Relaxed structures: Pm-3m NbO(100) on I4/mmm In(001)

5 cells of NbO(100) on 8 of In(001), with [02-1] along [110]; the film is strained by −0.6% and −0.6% in the plane and +0.3% along its normal. The learned potential PET-MAD placed the film on the substrate, for up to three pairs of terminations. DFT then relaxed up to 6 Å on each side of the interface, with the rest of the substrate held and the rest of the film rigid, and the same atoms of each slab alone.

The interface (40 In, 45 Nb and 45 O atoms), relaxed in r2SCAN+rVV10:
130
Lattice="6.614 6.614 0 -6.614 6.614 0 0 0 35.84" pbc="T T F"
In -3.306 3.306 6.689
In 0.001 3.306 6.689
In -6.613 6.613 6.689
In -3.306 6.613 6.689
In 0.001 6.613 6.689
In 3.308 6.613 6.689
In -3.306 9.92 6.689
In 0.001 9.92 6.689
In -1.652 4.955 9.047
In 1.654 4.955 9.047
In -4.959 8.262 9.047
In -1.652 8.262 9.047
In 1.654 8.262 9.047
In 4.961 8.262 9.047
In -1.652 11.569 9.047
In 1.654 11.569 9.047
In 0 0 11.404
In -3.307 3.307 11.404
In 0 3.307 11.404
In 3.307 3.307 11.404
In -3.307 6.614 11.404
In 0 6.614 11.404
In 3.307 6.614 11.404
In 0 9.921 11.404
In -4.795 4.857 13.543
In 4.903 4.977 13.515
In -1.492 8.043 13.576
In -1.441 1.801 13.726
In 0.945 5.089 13.714
In -4.774 8.337 13.652
In 2.133 8.216 13.984
In -1.459 5.338 15.682
In 2.385 3.884 15.991
In -5.496 6.514 16.012
In -0.244 9.424 15.96
In -0.406 2.56 16.392
In 4.915 5.505 16.377
In 1.225 6.698 16.431
In -2.829 7.891 16.409
In 2.607 10.422 16.354
Nb 1.756 1.979 18.535
Nb 0.443 4.618 18.536
Nb -3.533 5.95 18.541
Nb -0.872 7.274 18.534
Nb -2.204 9.917 18.529
Nb 0.437 11.243 18.516
Nb -2.205 3.302 18.586
Nb 3.082 5.944 18.572
Nb 5.729 7.261 18.563
Nb 1.764 8.613 18.561
O -1.547 5.284 18.777
O 3.742 7.935 18.777
O 2.425 3.956 18.869
O -5.513 6.609 18.876
O -0.221 9.264 18.861
Nb -0.218 2.641 20.629
O 0.432 4.627 20.647
Nb 5.075 5.279 20.632
O -3.523 5.95 20.649
Nb 1.098 6.609 20.627
O -0.885 7.267 20.647
Nb -2.869 7.936 20.622
O -2.204 9.914 20.648
Nb 2.414 10.588 20.627
O 0.439 11.241 20.645
O 1.762 1.98 20.652
O -2.211 3.301 20.671
O 3.087 5.957 20.666
O 5.716 7.276 20.663
O 1.771 8.593 20.662
O 2.423 3.965 22.688
O -1.547 5.289 22.695
O -5.516 6.612 22.687
O 3.744 7.935 22.696
O -0.223 9.257 22.686
Nb 1.765 1.981 22.758
Nb -2.208 3.305 22.766
Nb 0.438 4.629 22.756
Nb 3.081 5.95 22.761
Nb -3.53 5.957 22.756
Nb -0.887 7.274 22.754
Nb 5.727 7.271 22.762
Nb 1.76 8.596 22.763
Nb -2.208 9.912 22.754
Nb 0.437 11.243 22.759
Nb -0.222 2.645 24.792
Nb 5.069 5.29 24.792
Nb 1.101 6.613 24.792
Nb -2.867 7.936 24.792
Nb 2.424 10.581 24.792
O 1.759 1.979 24.861
O -2.21 3.302 24.861
O 0.434 4.631 24.861
O 3.081 5.947 24.861
O -3.534 5.954 24.861
O -0.887 7.27 24.861
O 5.725 7.277 24.861
O 1.757 8.599 24.861
O -2.211 9.922 24.861
O 0.436 11.239 24.861
O 2.423 3.965 26.883
O -1.546 5.288 26.883
O -5.514 6.611 26.883
O 3.746 7.934 26.883
O -0.223 9.256 26.883
Nb 1.762 1.981 27.057
Nb -2.206 3.304 27.057
Nb 0.434 4.615 27.058
Nb -3.535 5.938 27.058
Nb 3.085 5.949 27.057
Nb -0.883 7.272 27.057
Nb 5.725 7.261 27.058
Nb 1.757 8.584 27.058
Nb -2.212 9.906 27.058
Nb 0.44 11.24 27.057
Nb -0.22 2.649 28.954
Nb 5.071 5.295 28.954
Nb 1.102 6.617 28.954
Nb -2.866 7.94 28.954
Nb 2.425 10.586 28.954
O 1.759 1.981 29.085
O -2.21 3.303 29.085
O 0.435 4.627 29.085
O 3.082 5.949 29.085
O -3.534 5.95 29.085
O -0.887 7.272 29.085
O 5.726 7.273 29.085
O 1.758 8.596 29.085
O -2.211 9.919 29.085
O 0.436 11.24 29.085

The strained slab of Pm-3m NbO(100) alone (45 Nb and 45 O atoms), relaxed in r2SCAN+rVV10:
90
Lattice="6.614 6.614 0 -6.614 6.614 0 0 0 25.6" pbc="T T F"
O 2.413 3.985 7.266
O -1.556 5.308 7.264
O -5.524 6.63 7.27
O 3.735 7.953 7.266
O -0.233 9.275 7.263
Nb 1.751 2 7.843
Nb -2.217 3.323 7.842
Nb 0.428 4.645 7.842
Nb -3.54 5.967 7.843
Nb 3.074 5.968 7.843
Nb -0.895 7.291 7.842
Nb 5.719 7.291 7.843
Nb 1.75 8.614 7.842
Nb -2.217 9.936 7.842
Nb 0.428 11.258 7.842
Nb -0.234 2.662 9.756
Nb 5.058 5.307 9.756
Nb 1.089 6.63 9.756
Nb -2.878 7.953 9.756
Nb 2.412 10.598 9.756
O 1.75 1.998 9.92
O -2.218 3.321 9.921
O 0.428 4.646 9.921
O -3.542 5.969 9.92
O 3.073 5.967 9.921
O -0.895 7.289 9.921
O 5.72 7.291 9.92
O 1.751 8.614 9.921
O -2.219 9.937 9.921
O 0.428 11.26 9.921
Nb 1.75 2 12.032
Nb -2.218 3.322 12.031
O 2.413 3.983 11.976
Nb 0.428 4.644 12.031
O -1.556 5.306 11.976
Nb -3.54 5.968 12.032
Nb 3.073 5.968 12.032
O -5.524 6.629 11.976
Nb -0.896 7.291 12.032
Nb 5.72 7.29 12.031
O 3.736 7.952 11.976
Nb 1.751 8.613 12.032
O -0.233 9.275 11.976
Nb -2.217 9.936 12.031
Nb 0.427 11.26 12.031
O 1.75 1.996 14.134
Nb -0.231 2.662 14.065
O -2.219 3.319 14.134
O 0.425 4.648 14.134
Nb 5.061 5.308 14.065
O -3.543 5.971 14.134
O 3.073 5.965 14.134
Nb 1.092 6.63 14.065
O -0.896 7.287 14.134
O 5.716 7.294 14.134
Nb -2.876 7.953 14.065
O 1.748 8.617 14.134
O -2.22 9.939 14.134
Nb 2.415 10.599 14.065
O 0.427 11.256 14.134
O 2.414 3.982 16.156
O -1.554 5.305 16.156
O -5.523 6.628 16.156
O 3.737 7.951 16.156
O -0.232 9.273 16.156
Nb 1.754 1.998 16.33
Nb -2.215 3.321 16.33
Nb 0.425 4.632 16.331
Nb -3.543 5.955 16.331
Nb 3.076 5.966 16.33
Nb -0.892 7.289 16.33
Nb 5.716 7.278 16.331
Nb 1.748 8.601 16.331
Nb -2.221 9.924 16.331
Nb 0.431 11.258 16.33
Nb -0.229 2.666 18.227
Nb 5.062 5.312 18.227
Nb 1.093 6.635 18.227
Nb -2.875 7.957 18.227
Nb 2.416 10.603 18.227
O 1.75 1.998 18.358
O -2.218 3.32 18.358
O 0.426 4.645 18.358
O -3.542 5.967 18.358
O 3.073 5.966 18.358
O -0.896 7.289 18.358
O 5.717 7.29 18.358
O 1.749 8.613 18.358
O -2.22 9.936 18.358
O 0.427 11.257 18.358
